Relaxed structures from a DFT study of CH2 adsorbed on Si-terminated PtSi(011) (axes b < a < c)

They can include metastable forms and reference structures, such as a clean host or a free molecule. Learned potentials proposed many of the starting structures, and made any amorphous part.

A slab (CH2Pt48Si48), relaxed in rev-vdW-DF2 with the first 48 atoms held:
99
Lattice="13.2958 0 0 -5.9615 11.8844 0 0 0 22.5" pbc="T T F"
Si 6.135 1.099 6
Si 12.101 1.52 6
Si 1.321 4.07 6
Si 7.286 4.491 6
Si -3.494 7.041 6
Si 2.472 7.462 6
Si 4.988 10.012 6
Si -2.342 10.433 6
Pt 3.877 0.831 6.859
Pt 8.06 2.352 6.859
Pt -0.938 3.802 6.859
Pt 3.245 5.323 6.859
Pt 7.544 6.773 6.859
Pt -1.569 8.294 6.859
Pt 2.729 9.744 6.859
Pt 6.912 11.265 6.859
Pt 10.164 0.376 7.21
Pt 1.167 1.826 7.21
Pt 5.35 3.347 7.21
Pt 9.648 4.797 7.21
Pt 0.535 6.318 7.21
Pt 4.834 7.768 7.21
Pt -4.279 9.289 7.21
Pt 0.019 10.739 7.21
Si 7.906 0.108 8.069
Si 10.422 2.658 8.069
Si 3.091 3.079 8.069
Si 5.607 5.629 8.069
Si -1.723 6.051 8.069
Si 0.793 8.601 8.069
Si 6.758 9.022 8.069
Si -4.021 11.572 8.069
Si 4.608 0.151 9.099
Si 7.124 2.701 9.099
Si -0.206 3.122 9.099
Si 2.31 5.672 9.099
Si 8.275 6.093 9.099
Si -2.505 8.643 9.099
Si 3.461 9.065 9.099
Si 5.977 11.615 9.099
Pt 0.567 0.984 9.958
Pt 4.866 2.433 9.958
Pt 9.049 3.955 9.958
Pt 0.051 5.405 9.958
Pt 4.234 6.926 9.958
Pt 8.533 8.376 9.958
Pt -0.58 9.897 9.958
Pt 3.719 11.347 9.958
Pt 11.201 2.011 10.226
Pt -2.665 6.4 10.235
Pt 6.943 0.459 10.271
Pt 2.137 3.44 10.267
Pt 6.363 4.935 10.257
Pt 1.545 7.909 10.271
Pt 5.799 9.37 10.263
Pt -3.265 10.886 10.267
Si 8.886 1.717 11.032
Si 2.849 1.301 11.129
Si 4.129 4.612 11.115
Si 6.51 7.226 11.112
Si -0.695 7.578 11.118
Si 7.8 10.551 11.108
Si -1.997 4.27 11.216
Si 1.684 10.2 11.157
Si -0.424 1.216 12.258
Si 5.54 1.617 12.287
Si 0.623 4.547 12.336
Si 3.195 7.142 12.295
Si 9.191 7.631 12.278
Si -1.538 10.155 12.3
Si 4.389 10.421 12.271
Si 8.115 4.177 12.414
Pt 10.522 0.853 12.678
Pt 5.721 3.943 13.012
Pt 10.009 5.513 12.977
Pt 0.871 6.871 13.047
Pt 1.518 2.405 13.052
Pt 5.196 8.305 13.071
Pt -3.874 9.902 13.066
Pt 0.432 11.318 13.133
Pt 3.594 0.428 13.209
Pt 7.842 1.915 13.159
Pt 2.985 4.84 13.183
Pt 7.231 6.367 13.195
Pt -1.765 7.899 13.217
Pt 6.703 10.761 13.182
Pt -1.394 3.354 13.349
Pt 2.438 9.33 13.276
Si -1.126 5.662 14.111
Si 2.741 11.72 14.134
Si 1.285 0.155 14.153
Si 3.817 2.714 14.152
Si 4.945 6.054 14.16
Si 7.503 8.635 14.164
Si 0.159 9.077 14.189
Si 9.911 2.157 14.57
C 9.495 0.612 15.71
H 10.373 0.079 16.107
H 8.773 0.812 16.515

A slab (CH2Pt48Si48), relaxed in rev-vdW-DF2 with the first 48 atoms held:
99
Lattice="13.2958 0 0 -5.9615 11.8844 0 0 0 22.5" pbc="T T F"
Si 6.135 1.099 6
Si 12.101 1.52 6
Si 1.321 4.07 6
Si 7.286 4.491 6
Si -3.494 7.041 6
Si 2.472 7.462 6
Si 4.988 10.012 6
Si -2.342 10.433 6
Pt 3.877 0.831 6.859
Pt 8.06 2.352 6.859
Pt -0.938 3.802 6.859
Pt 3.245 5.323 6.859
Pt 7.544 6.773 6.859
Pt -1.569 8.294 6.859
Pt 2.729 9.744 6.859
Pt 6.912 11.265 6.859
Pt 10.164 0.376 7.21
Pt 1.167 1.826 7.21
Pt 5.35 3.347 7.21
Pt 9.648 4.797 7.21
Pt 0.535 6.318 7.21
Pt 4.834 7.768 7.21
Pt -4.279 9.289 7.21
Pt 0.019 10.739 7.21
Si 7.906 0.108 8.069
Si 10.422 2.658 8.069
Si 3.091 3.079 8.069
Si 5.607 5.629 8.069
Si -1.723 6.051 8.069
Si 0.793 8.601 8.069
Si 6.758 9.022 8.069
Si -4.021 11.572 8.069
Si 4.608 0.151 9.099
Si 7.124 2.701 9.099
Si -0.206 3.122 9.099
Si 2.31 5.672 9.099
Si 8.275 6.093 9.099
Si -2.505 8.643 9.099
Si 3.461 9.065 9.099
Si 5.977 11.615 9.099
Pt 0.567 0.984 9.958
Pt 4.866 2.433 9.958
Pt 9.049 3.955 9.958
Pt 0.051 5.405 9.958
Pt 4.234 6.926 9.958
Pt 8.533 8.376 9.958
Pt -0.58 9.897 9.958
Pt 3.719 11.347 9.958
Pt 6.942 0.464 10.226
Pt 11.155 1.966 10.256
Pt 2.133 3.43 10.275
Pt 6.359 4.935 10.257
Pt -2.674 6.413 10.267
Pt 1.549 7.91 10.26
Pt 5.811 9.383 10.262
Pt -3.27 10.882 10.251
Si 2.961 1.307 11.1
Si 8.899 1.611 11.133
Si -1.972 4.259 11.11
Si 4.138 4.56 11.127
Si 6.516 7.234 11.112
Si -0.682 7.581 11.107
Si 1.692 10.232 11.109
Si 7.799 10.558 11.1
Si -0.413 1.192 12.273
Si 8.048 4.119 12.284
Si 0.717 4.594 12.256
Si 3.252 7.149 12.282
Si 9.215 7.546 12.274
Si -1.539 10.133 12.292
Si 4.407 10.521 12.263
Pt 5.716 3.862 12.938
Pt 10.571 0.944 13.001
Pt 10.03 5.355 13.035
Pt 0.911 6.899 13.028
Pt 5.237 8.336 13.03
Pt -3.895 9.845 13.002
Pt 1.52 2.401 13.092
Pt 3.576 0.386 13.164
Pt -1.221 3.385 13.188
Pt 3.004 4.893 13.218
Pt 7.269 6.324 13.174
Pt -1.78 7.817 13.189
Pt 2.441 9.318 13.158
Pt 6.708 10.783 13.184
Pt 0.409 11.303 13.183
Pt 7.912 1.845 13.321
Si 5.655 1.561 14.013
Si 1.329 0.118 14.136
Si 5.022 6.01 14.112
Si 0.17 9.041 14.145
Si 3.628 2.806 14.193
Si 9.817 3.112 14.151
Si -0.989 5.667 14.173
Si 7.495 8.626 14.153
Si 2.815 11.547 14.231
C 4.726 2.134 15.584
H 4.28 1.351 16.211
H 5.246 2.903 16.173

A slab (CH2Pt48Si48), relaxed in rev-vdW-DF2 with the first 48 atoms held:
99
Lattice="13.2958 0 0 -5.9615 11.8844 0 0 0 22.5" pbc="T T F"
Si 6.135 1.099 6
Si 12.101 1.52 6
Si 1.321 4.07 6
Si 7.286 4.491 6
Si -3.494 7.041 6
Si 2.472 7.462 6
Si 4.988 10.012 6
Si -2.342 10.433 6
Pt 3.877 0.831 6.859
Pt 8.06 2.352 6.859
Pt -0.938 3.802 6.859
Pt 3.245 5.323 6.859
Pt 7.544 6.773 6.859
Pt -1.569 8.294 6.859
Pt 2.729 9.744 6.859
Pt 6.912 11.265 6.859
Pt 10.164 0.376 7.21
Pt 1.167 1.826 7.21
Pt 5.35 3.347 7.21
Pt 9.648 4.797 7.21
Pt 0.535 6.318 7.21
Pt 4.834 7.768 7.21
Pt -4.279 9.289 7.21
Pt 0.019 10.739 7.21
Si 7.906 0.108 8.069
Si 10.422 2.658 8.069
Si 3.091 3.079 8.069
Si 5.607 5.629 8.069
Si -1.723 6.051 8.069
Si 0.793 8.601 8.069
Si 6.758 9.022 8.069
Si -4.021 11.572 8.069
Si 4.608 0.151 9.099
Si 7.124 2.701 9.099
Si -0.206 3.122 9.099
Si 2.31 5.672 9.099
Si 8.275 6.093 9.099
Si -2.505 8.643 9.099
Si 3.461 9.065 9.099
Si 5.977 11.615 9.099
Pt 0.567 0.984 9.958
Pt 4.866 2.433 9.958
Pt 9.049 3.955 9.958
Pt 0.051 5.405 9.958
Pt 4.234 6.926 9.958
Pt 8.533 8.376 9.958
Pt -0.58 9.897 9.958
Pt 3.719 11.347 9.958
Pt 6.95 0.47 10.255
Pt 11.169 1.973 10.26
Pt 2.14 3.442 10.256
Pt 6.363 4.939 10.262
Pt -2.673 6.413 10.269
Pt 1.545 7.911 10.272
Pt 5.805 9.387 10.265
Pt -3.267 10.88 10.266
Si 2.853 1.298 11.117
Si 8.935 1.641 11.121
Si 4.129 4.611 11.119
Si 6.51 7.243 11.114
Si -0.693 7.594 11.121
Si 1.697 10.216 11.123
Si 7.798 10.553 11.118
Si -1.953 4.265 11.157
Si -0.428 1.214 12.301
Si 5.543 1.653 12.293
Si 8.054 4.207 12.29
Si 0.713 4.594 12.268
Si 3.221 7.162 12.285
Si 9.209 7.586 12.273
Si -1.568 10.15 12.28
Si 4.384 10.548 12.285
Pt 10.534 0.967 13.037
Pt 1.576 2.409 13.013
Pt 5.72 3.966 13.041
Pt 10.046 5.414 13.046
Pt 5.207 8.363 13.041
Pt -3.894 9.885 13.047
Pt 0.412 11.354 13.043
Pt 0.878 6.897 13.062
Pt 3.594 0.422 13.199
Pt 7.844 1.914 13.206
Pt 3.016 4.877 13.2
Pt 7.249 6.378 13.19
Pt -1.782 7.895 13.232
Pt 2.422 9.322 13.198
Pt 6.691 10.8 13.195
Pt -1.198 3.348 13.274
Si 1.306 0.157 14.147
Si 9.788 3.163 14.142
Si -1.031 5.758 14.133
Si 3.824 2.723 14.162
Si 4.961 6.118 14.155
Si 7.488 8.658 14.164
Si 0.157 9.114 14.169
Si 2.673 11.627 14.16
C -0.709 4.386 15.285
H 0.318 4.17 15.594
H -1.46 4.129 16.037

A slab (CH2Pt48Si48), relaxed in rev-vdW-DF2 with the first 48 atoms held:
99
Lattice="13.2958 0 0 -5.9615 11.8844 0 0 0 22.5" pbc="T T F"
Si 6.135 1.099 6
Si 12.101 1.52 6
Si 1.321 4.07 6
Si 7.286 4.491 6
Si -3.494 7.041 6
Si 2.472 7.462 6
Si 4.988 10.012 6
Si -2.342 10.433 6
Pt 3.877 0.831 6.859
Pt 8.06 2.352 6.859
Pt -0.938 3.802 6.859
Pt 3.245 5.323 6.859
Pt 7.544 6.773 6.859
Pt -1.569 8.294 6.859
Pt 2.729 9.744 6.859
Pt 6.912 11.265 6.859
Pt 10.164 0.376 7.21
Pt 1.167 1.826 7.21
Pt 5.35 3.347 7.21
Pt 9.648 4.797 7.21
Pt 0.535 6.318 7.21
Pt 4.834 7.768 7.21
Pt -4.279 9.289 7.21
Pt 0.019 10.739 7.21
Si 7.906 0.108 8.069
Si 10.422 2.658 8.069
Si 3.091 3.079 8.069
Si 5.607 5.629 8.069
Si -1.723 6.051 8.069
Si 0.793 8.601 8.069
Si 6.758 9.022 8.069
Si -4.021 11.572 8.069
Si 4.608 0.151 9.099
Si 7.124 2.701 9.099
Si -0.206 3.122 9.099
Si 2.31 5.672 9.099
Si 8.275 6.093 9.099
Si -2.505 8.643 9.099
Si 3.461 9.065 9.099
Si 5.977 11.615 9.099
Pt 0.567 0.984 9.958
Pt 4.866 2.433 9.958
Pt 9.049 3.955 9.958
Pt 0.051 5.405 9.958
Pt 4.234 6.926 9.958
Pt 8.533 8.376 9.958
Pt -0.58 9.897 9.958
Pt 3.719 11.347 9.958
Pt 6.951 0.483 10.266
Pt 11.173 1.973 10.27
Pt 2.138 3.445 10.26
Pt 6.364 4.929 10.272
Pt -2.674 6.418 10.259
Pt 1.542 7.908 10.255
Pt 5.792 9.37 10.348
Pt -3.274 10.884 10.255
Si 2.847 1.303 11.117
Si 8.942 1.641 11.125
Si -1.964 4.275 11.117
Si 4.129 4.606 11.099
Si 6.549 7.232 11.11
Si -0.685 7.585 11.118
Si 1.688 10.222 11.098
Si 7.796 10.556 11.14
Si -0.424 1.24 12.299
Si 5.521 1.66 12.291
Si 8.051 4.203 12.272
Si 0.726 4.635 12.285
Si 3.227 7.2 12.251
Si 9.221 7.596 12.284
Si -1.576 10.147 12.292
Si 4.386 10.594 12.281
Pt 10.537 1.006 13.047
Pt 1.558 2.463 13.032
Pt 10.041 5.403 13.032
Pt 0.922 6.931 13.05
Pt -3.902 9.911 13.036
Pt 0.385 11.371 13.048
Pt 5.727 3.935 13.113
Pt 5.162 8.449 13.123
Pt 3.571 0.435 13.199
Pt 7.835 1.932 13.206
Pt -1.225 3.411 13.2
Pt 3.06 4.905 13.197
Pt 7.266 6.371 13.187
Pt -1.779 7.848 13.202
Pt 2.396 9.378 13.172
Pt 6.7 10.851 13.226
Si 5.027 6.075 14.115
Si 7.502 8.662 14.136
Si 1.311 0.197 14.189
Si 3.798 2.71 14.171
Si 9.783 3.169 14.16
Si -0.987 5.698 14.167
Si 0.141 9.102 14.169
Si 2.658 11.658 14.158
C 4.667 7.55 15.137
H 3.633 7.757 15.431
H 5.402 7.87 15.882
